Relaxed crystal structures

Nb2WO7F (Cmmm), relaxed in r2SCAN+rVV10:
{"group": "Cmmm", "cell": {"a": 6.48, "b": 10.501, "c": 3.82}, "sites": [["Nb", "4i", 0, 0.3033, 0], ["W", "2a", 0, 0, 0], ["O", "2d", 0, 0, 0.5], ["O", "4j", 0, 0.3068, 0.5], ["O", "8p", 0.1919, 0.1411, 0], ["F", "2b", 0.5, 0, 0]]}

NbWO2Cl4 (Cm), relaxed in r2SCAN+rVV10:
{"group": "Cm", "cell": {"a": 12.966, "b": 3.796, "c": 6.558, "beta": 105.43}, "sites": [["Nb", "2a", 0, 0, 0.22], ["W", "2a", 0.0005, 0, 0.793], ["O", "2a", -0.0006, 0.5, 0.2348], ["O", "2a", 0.0007, 0.5, 0.7883], ["Cl", "2a", 0.1573, 0, 0.0863], ["Cl", "2a", 0.8437, 0, 0.9189], ["Cl", "2a", 0.1331, 0, 0.5836], ["Cl", "2a", 0.8669, 0, 0.4453]]}

NbWO2Br4 (Cm), relaxed in r2SCAN+rVV10:
{"group": "Cm", "cell": {"a": 13.989, "b": 3.805, "c": 6.878, "beta": 105.31}, "sites": [["Nb", "2a", 0, 0, 0.213], ["W", "2a", 0.0007, 0, 0.7962], ["O", "2a", -0.0003, 0.5, 0.2252], ["O", "2a", 0.0008, 0.5, 0.7923], ["Br", "2a", 0.157, 0, 0.0871], ["Br", "2a", 0.8441, 0, 0.9159], ["Br", "2a", 0.1302, 0, 0.5805], ["Br", "2a", 0.87, 0, 0.4424]]}

NbWO2Cl6 (Imm2), relaxed in r2SCAN+rVV10:
{"group": "Imm2", "cell": {"a": 12.054, "b": 3.75, "c": 10.269}, "sites": [["Nb", "2a", 0, 0, 0.187], ["W", "2a", 0, 0, 0.8128], ["O", "2b", 0, 0.5, 0.1568], ["O", "2b", 0, 0.5, 0.8275], ["Cl", "4c", 0.1379, 0, 0.9909], ["Cl", "4c", 0.1453, 0, 0.3266], ["Cl", "4c", 0.1383, 0, 0.6614]]}

NbWO2F6 (Cm), relaxed in r2SCAN+rVV10:
{"group": "Cm", "cell": {"a": 14.763, "b": 3.758, "c": 5.323, "beta": 95.78}, "sites": [["Nb", "2a", 0.1028, 0, 0.041], ["W", "2a", 0.8953, 0, 0.4795], ["O", "2a", 0.0817, 0.5, 0.0509], ["O", "2a", 0.8981, 0.5, 0.4822], ["F", "2a", 0.0175, 0, 0.3333], ["F", "2a", 0.9783, 0, 0.8002], ["F", "2a", 0.2081, 0, 0.2578], ["F", "2a", 0.1568, 0, 0.7442], ["F", "2a", 0.7927, 0, 0.6466], ["F", "2a", 0.8454, 0, 0.1478]]}

NbWO3Cl4 (Cm), relaxed in r2SCAN+rVV10:
{"group": "Cm", "cell": {"a": 15.192, "b": 3.754, "c": 6.836, "beta": 98.31}, "sites": [["Nb", "2a", 0.0508, 0, 0.7577], ["W", "2a", 0.9438, 0, 0.2285], ["O", "2a", 0.0431, 0.5, 0.8026], ["O", "2a", 0.9469, 0.5, 0.2137], ["O", "2a", 0.9955, 0, 0.4978], ["Cl", "2a", 0.0955, 0, 0.1484], ["Cl", "2a", 0.8933, 0, 0.8731], ["Cl", "2a", 0.8012, 0, 0.2963], ["Cl", "2a", 0.1972, 0, 0.7121]]}

NbW2Te3 (P21/m), relaxed in r2SCAN+rVV10:
{"group": "P2_1/m", "cell": {"a": 9.266, "b": 4.563, "c": 8.98, "beta": 120.14}, "sites": [["Nb", "2e", 0.1556, 0.25, 0.2211], ["W", "2e", 0.7996, 0.25, 0.9389], ["W", "2e", 0.0464, 0.25, 0.8796], ["Te", "2e", 0.4013, 0.25, 0.1133], ["Te", "2e", 0.884, 0.25, 0.2847], ["Te", "2e", 0.7115, 0.25, 0.5808]]}

NbWCl6F2 (Imm2), relaxed in r2SCAN+rVV10:
{"group": "Imm2", "cell": {"a": 11.871, "b": 4.024, "c": 9.833}, "sites": [["Nb", "2a", 0, 0, 0.151], ["W", "2a", 0, 0, 0.8563], ["F", "2b", 0, 0.5, 0.1386], ["F", "2b", 0, 0.5, 0.8599], ["Cl", "4c", 0.164, 0, 0.9999], ["Cl", "4c", 0.1347, 0, 0.3223], ["Cl", "4c", 0.1334, 0, 0.6866]]}

NbWO2Cl4 (C2/m), relaxed in r2SCAN+rVV10:
{"group": "C2/m", "cell": {"a": 12.932, "b": 3.799, "c": 13.14, "beta": 105.48}, "sites": [["Nb", "4i", -0.0009, 0, 0.1097], ["W", "4i", -0.0004, 0, 0.3964], ["O", "4i", -0.0036, 0.5, 0.1157], ["O", "4i", -0.0002, 0.5, 0.3923], ["Cl", "4i", 0.1575, 0, 0.0434], ["Cl", "4i", 0.157, 0, 0.541], ["Cl", "4i", 0.1322, 0, 0.2916], ["Cl", "4i", 0.8659, 0, 0.2231]]}

NbWO2Cl4 (P-1), relaxed in r2SCAN+rVV10:
{"group": "P-1", "cell": {"a": 6.755, "b": 7.61, "c": 6.55, "alpha": 90.01, "beta": 104.77, "gamma": 73.64}, "sites": [["Nb", "2i", -0.0009, 0.2502, 0.2156], ["W", "2i", 0.0003, 0.2499, 0.7889], ["O", "2i", -0.001, 0.5046, 0.2217], ["O", "2i", -0.001, 0.9959, 0.2208], ["Cl", "2i", 0.3135, 0.1722, 0.0811], ["Cl", "2i", 0.6861, 0.3291, 0.9137], ["Cl", "2i", 0.2658, 0.1829, 0.5777], ["Cl", "2i", 0.7335, 0.316, 0.4394]]}
